Relaxed crystal structures

(C6H8ON5)(NO3) (P-1), relaxed in r2SCAN+rVV10:
{"group": "P-1", "cell": {"a": 6.297, "b": 6.579, "c": 10.758, "alpha": 87.3, "beta": 91.26, "gamma": 71.95}, "sites": [["C", "2i", 0.0045, 0.1585, 0.309], ["C", "2i", 0.0712, 0.281, 0.8611], ["C", "2i", 0.1028, 0.993, 0.7097], ["C", "2i", 0.155, 0.9688, 0.1518], ["C", "2i", 0.1959, 0.7107, 0.5282], ["C", "2i", 0.2742, 0.0076, 0.6302], ["H", "2i", 0.0491, 0.6465, 0.0701], ["H", "2i", 0.0733, 0.3973, 0.7863], ["H", "2i", 0.1579, 0.4773, 0.422], ["H", "2i", 0.2391, 0.2161, 0.903], ["H", "2i", 0.2642, 0.9093, 0.0758], ["H", "2i", 0.2722, 0.2211, 0.2104], ["H", "2i", 0.3639, 0.5877, 0.3728], ["H", "2i", 0.4305, 0.8583, 0.4766], ["O", "2i", 0.3003, 0.5965, 0.9089], ["O", "2i", 0.384, 0.1344, 0.633], ["O", "2i", 0.4261, 0.398, 0.21], ["O", "2i", 0.4717, 0.8332, 0.9312], ["N", "2i", 0.0049, 0.1082, 0.8089], ["N", "2i", 0.0345, 0.6982, 0.6035], ["N", "2i", 0.1637, 0.1304, 0.2216], ["N", "2i", 0.2503, 0.5784, 0.4359], ["N", "2i", 0.3087, 0.8565, 0.5403], ["N", "2i", 0.4465, 0.6761, 0.8784]]}

(NH4)2C2O4·H2O (P21212), relaxed in r2SCAN+rVV10:
{"group": "P2_12_12", "cell": {"a": 7.959, "b": 10.313, "c": 3.613}, "sites": [["C", "4c", 0.0939, 0.022, 0.0692], ["O", "4c", 0.2028, 0.9378, 0.1429], ["O", "4c", 0.1233, 0.1392, -0.0013], ["N", "4c", 0.3936, 0.2231, 0.4291], ["O", "2b", 0, 0.5, 0.1755], ["H", "4c", 0.2934, 0.1936, 0.2662], ["H", "4c", 0.4839, 0.2652, 0.261], ["H", "4c", 0.3542, 0.294, 0.6129], ["H", "4c", 0.4403, 0.1439, 0.5718], ["H", "4c", 0.0982, 0.48, 0.0193]]}

(NH4)2C2O4·H2O (Pba2), relaxed in r2SCAN+rVV10:
{"group": "Pba2", "cell": {"a": 8.23, "b": 10.358, "c": 3.577}, "sites": [["C", "4c", 0.0905, 0.024, 0.975], ["O", "4c", 0.1988, 0.9396, 0.949], ["O", "4c", 0.1125, 0.1437, 0.0076], ["N", "4c", 0.3776, 0.2297, 0.4391], ["O", "2b", 0, 0.5, 0.7446], ["H", "4c", 0.2782, 0.2008, 0.283], ["H", "4c", 0.4607, 0.2748, 0.264], ["H", "4c", 0.3429, 0.2961, 0.6387], ["H", "4c", 0.4294, 0.1492, 0.5628], ["H", "4c", 0.0972, 0.4805, 0.8951]]}

(H3O)2(N2O4)(NO3)2 (P-1), relaxed in r2SCAN+rVV10:
{"group": "P-1", "cell": {"a": 5.397, "b": 5.473, "c": 8.968, "alpha": 81.89, "beta": 89.52, "gamma": 120.29}, "sites": [["N", "2i", 1.0437, 0.8926, 0.1777], ["O", "2i", 0.304, -0.0191, 0.1934], ["O", "2i", 0.9558, 0.067, 0.1573], ["O", "2i", 0.8705, 0.6307, 0.1813], ["O", "2i", 0.3856, 0.5819, 0.1219], ["H", "2i", 0.2121, 0.3794, 0.145], ["H", "2i", 0.5715, 0.592, 0.1522], ["H", "2i", 0.3548, 0.7284, 0.1624], ["N", "2i", 0.3529, 1.0139, 0.5364], ["O", "2i", 0.5691, 0.7611, 0.4256], ["O", "2i", 1.1249, 0.804, 0.5357]]}

(H3O)3(NO2)(NO3)4 (P63), relaxed in r2SCAN+rVV10:
{"group": "P6_3", "cell": {"a": 10.817, "c": 6.132}, "sites": [["N", "2a", 0, 0, 0.2398], ["O", "6c", 0.131, 0.0891, 0.2396], ["N", "6c", 0.5128, 0.0027, 0.2484], ["O", "6c", 0.6435, 0.0816, 0.2531], ["O", "6c", 0.4308, 0.0542, 0.244], ["O", "6c", 0.4579, 0.8681, 0.2472], ["O", "6c", 0.1571, 0.3339, 0.3196], ["H", "6c", 0.1473, 0.2388, 0.2765], ["H", "6c", 0.2541, 0.4174, 0.2793], ["H", "6c", 0.0738, 0.3461, 0.2752], ["N", "2b", "1/3", "2/3", 0.75], ["O", "2b", "1/3", "2/3", 0.932], ["O", "2b", "1/3", "2/3", 0.5679]]}

(H3O)2(N2O5)(NO3)2 (C2), relaxed in r2SCAN+rVV10:
{"group": "C2", "cell": {"a": 9.144, "b": 5.274, "c": 10.08, "beta": 92.07}, "sites": [["N", "4c", 0.2432, 0, 0.1299], ["O", "4c", 0.1576, 0.1848, 0.1136], ["O", "4c", 0.192, 0.78, 0.1365], ["O", "4c", 0.3781, 0.035, 0.1401], ["O", "4c", 0.9148, 0.0047, 0.1932], ["H", "4c", 1.0035, 0.0829, 0.1514], ["H", "4c", 0.8225, 0.1052, 0.1676], ["H", "4c", 0.9045, 0.8185, 0.1672], ["O", "2b", 0, 0.1039, 0.5], ["N", "4c", 0.1068, 0.2569, 0.4225], ["O", "4c", 0.0693, 0.4613, 0.3869], ["O", "4c", 0.213, 0.1324, 0.4046]]}

(H3O)3(NO2)(NO3)4 (P1), relaxed in r2SCAN+rVV10:
{"group": "P1", "cell": {"a": 5.334, "b": 5.352, "c": 13.159, "alpha": 88.62, "beta": 77.44, "gamma": 119.51}, "sites": [["N", "1a", 0.4168, 0.2084, 0.1016], ["O", "1a", 0.2565, 0.313, 0.092], ["O", "1a", 0.3106, 0.939, 0.1077], ["O", "1a", 0.6798, 0.3706, 0.1058], ["O", "1a", 0.7274, 0.8606, 0.1367], ["H", "1a", 0.9296, 0.0437, 0.1131], ["H", "1a", 0.5609, 0.8829, 0.1212], ["H", "1a", 0.7256, 0.6785, 0.1167], ["N", "1a", 0.591, 0.8214, 0.8938], ["O", "1a", 0.754, 0.0807, 0.905], ["O", "1a", 0.6923, 0.6533, 0.8878], ["O", "1a", 0.3303, 0.7323, 0.8883], ["O", "1a", 0.2908, 0.1795, 0.8443], ["H", "1a", 0.0836, 0.1478, 0.8756], ["H", "1a", 0.4514, 0.3618, 0.8644], ["H", "1a", 0.2997, 0.9998, 0.8651], ["N", "1a", 0.9286, 0.4475, 0.3223], ["O", "1a", 0.7565, 0.5453, 0.326], ["O", "1a", 0.8355, 0.185, 0.3158], ["O", "1a", 0.1929, 0.6122, 0.3254], ["O", "1a", 0.2321, 0.0968, 0.3599], ["H", "1a", 0.4382, 0.278, 0.3393], ["H", "1a", 0.075, 0.1227, 0.337], ["H", "1a", 0.2303, 0.912, 0.3422], ["O", "1a", 0.28, 0.295, 0.5918], ["N", "1a", 0.57, 0.6022, 0.5466], ["O", "1a", 0.5273, 0.7833, 0.5169], ["O", "1a", 0.7831, 0.5857, 0.546], ["N", "1a", 0.0387, 0.3087, 0.6624], ["O", "1a", 0.0957, 0.5282, 0.6973], ["O", "1a", 0.8105, 0.0798, 0.6776]]}

(H3O)4(N2O5)(NO3)4 (C2), relaxed in r2SCAN+rVV10:
{"group": "C2", "cell": {"a": 9.335, "b": 5.369, "c": 15.633, "beta": 99.03}, "sites": [["N", "4c", 0.2731, 0, 0.0859], ["O", "4c", 0.1892, 0.1838, 0.0826], ["O", "4c", 0.2229, 0.7837, 0.0876], ["O", "4c", 0.4062, 0.0324, 0.0879], ["O", "4c", 0.9479, 0.0004, 0.1136], ["H", "4c", 0.0377, 0.0803, 0.0971], ["H", "4c", 0.8568, 0.104, 0.0996], ["H", "4c", 0.9355, 0.8177, 0.0983], ["N", "4c", 0.6605, -0.0005, 0.2659], ["O", "4c", 0.5754, 0.1807, 0.2646], ["O", "4c", 0.6124, 0.7818, 0.2651], ["O", "4c", 0.7935, 0.0365, 0.2685], ["O", "4c", 0.3365, 0.0014, 0.2997], ["H", "4c", 0.4257, 0.0758, 0.2798], ["H", "4c", 0.2451, 0.1051, 0.2826], ["H", "4c", 0.3222, 0.8174, 0.2847], ["O", "2b", 0, 0.6509, 0.5], ["N", "4c", 0.5987, 0.3033, 0.4527], ["O", "4c", 0.5554, 0.5007, 0.4267], ["O", "4c", 0.7045, 0.186, 0.446]]}

(H3O)2(N2O5)(NO3)2 (P-1), relaxed in r2SCAN+rVV10:
{"group": "P-1", "cell": {"a": 5.303, "b": 5.321, "c": 20.298, "alpha": 85.99, "beta": 84.8, "gamma": 119.88}, "sites": [["N", "2i", 0.4075, 0.5132, 0.2092], ["O", "2i", 0.3466, 0.6948, 0.1976], ["O", "2i", 0.6253, 0.5019, 0.1989], ["O", "2i", 0.1522, 0.2083, 0.2412], ["N", "2i", 0.9191, 0.2105, 0.2867], ["O", "2i", -0.0258, 0.4312, 0.3082], ["O", "2i", 0.7064, -0.0289, 0.2965], ["N", "2i", 0.5338, 0.7324, 0.4344], ["O", "2i", 0.7023, -0.006, 0.4419], ["O", "2i", 0.634, 0.5634, 0.4301], ["O", "2i", 0.269, 0.6405, 0.4307], ["O", "2i", 0.217, 0.0862, 0.4011], ["H", "2i", 0.0208, 0.0577, 0.4217], ["H", "2i", 0.3869, 0.2708, 0.4142], ["H", "2i", 0.2307, -0.0935, 0.4158], ["N", "2i", 0.0579, 0.0171, 0.08], ["O", "2i", 0.2193, 0.2802, 0.0871], ["O", "2i", 0.1587, 0.8493, 0.08], ["O", "2i", 0.7947, 0.9225, 0.0723], ["O", "2i", 0.7389, 0.3691, 0.0521], ["H", "2i", 0.5421, 0.3435, 0.0698], ["H", "2i", 0.9082, 0.5488, 0.0661], ["H", "2i", 0.7486, 0.1852, 0.0639]]}

(H3O)2(N2O5)(NO3)2 (P21), relaxed in r2SCAN+rVV10:
{"group": "P2_1", "cell": {"a": 8.766, "b": 5.314, "c": 10.551, "beta": 71.22}, "sites": [["N", "2a", 0.3593, 0, 0.1286], ["O", "2a", 0.247, 0.034, 0.0811], ["O", "2a", -0.0644, 0.6819, 0.1225], ["O", "2a", 0.8913, 0.2836, 0.1635], ["O", "2a", 0.2256, 0.5049, 0.0451], ["H", "2a", 0.2262, 0.3174, 0.0662], ["H", "2a", 0.2943, 0.6027, 0.0892], ["H", "2a", 0.1113, 0.5742, 0.0753], ["N", "2a", 0.8401, 0.5049, 0.1687], ["O", "2a", 0.6924, 0.5472, 0.2202], ["O", "2a", 0.4249, 0.185, 0.1635], ["O", "2a", 0.4051, 0.7812, 0.1415], ["O", "2a", 0.6368, 0.0161, 0.2622], ["H", "2a", 0.658, 0.8295, 0.239], ["H", "2a", 0.7408, 0.115, 0.2195], ["H", "2a", 0.5525, 0.0834, 0.2227], ["O", "2a", 0.1634, 0.3663, 0.5736], ["N", "2a", 0.2852, 0.6093, 0.4983], ["N", "2a", 0.0016, 0.9042, 0.374], ["O", "2a", 0.401, 0.5123, 0.4275], ["O", "2a", 0.0713, 0.7084, 0.3354], ["O", "2a", 0.2373, 0.8118, 0.5314], ["O", "2a", 0.0562, 1.1116, 0.3724]]}

(H3O)2(N2O5)(NO3)2 (P1), relaxed in r2SCAN+rVV10:
{"group": "P1", "cell": {"a": 8.539, "b": 5.36, "c": 6.971, "alpha": 101.02, "beta": 56.45, "gamma": 90.63}, "sites": [["N", "1a", 0.2913, 0, 0.2358], ["O", "1a", 0.2216, 0.0051, 0.1187], ["O", "1a", 0.3251, 0.2018, 0.3227], ["O", "1a", 0.3267, 0.7896, 0.2668], ["O", "1a", 0.222, 0.4559, 0.0524], ["H", "1a", 0.2148, 0.2788, 0.0883], ["H", "1a", 0.2724, 0.5738, 0.1331], ["H", "1a", 0.0912, 0.5364, 0.113], ["N", "1a", 0.7767, 0.5093, 0.2696], ["O", "1a", 0.8937, 0.6702, 0.2011], ["O", "1a", 0.8286, 0.2913, 0.268], ["O", "1a", 0.6095, 0.5681, 0.3392], ["O", "1a", 0.5309, 0.0617, 0.4613], ["H", "1a", 0.5635, 0.869, 0.4027], ["H", "1a", 0.6525, 0.1477, 0.383], ["H", "1a", 0.449, 0.1222, 0.4116], ["O", "1a", 0.937, 0.6472, 0.6963], ["N", "1a", 0.0946, 0.8043, 0.739], ["O", "1a", 0.2009, 0.6445, 0.7116], ["O", "1a", 0.0724, 1.0269, 0.7733], ["N", "1a", 0.7589, 0.7772, 0.8041], ["O", "1a", 0.6664, 0.6641, 0.7411], ["O", "1a", 0.7145, 0.9766, 0.9454]]}
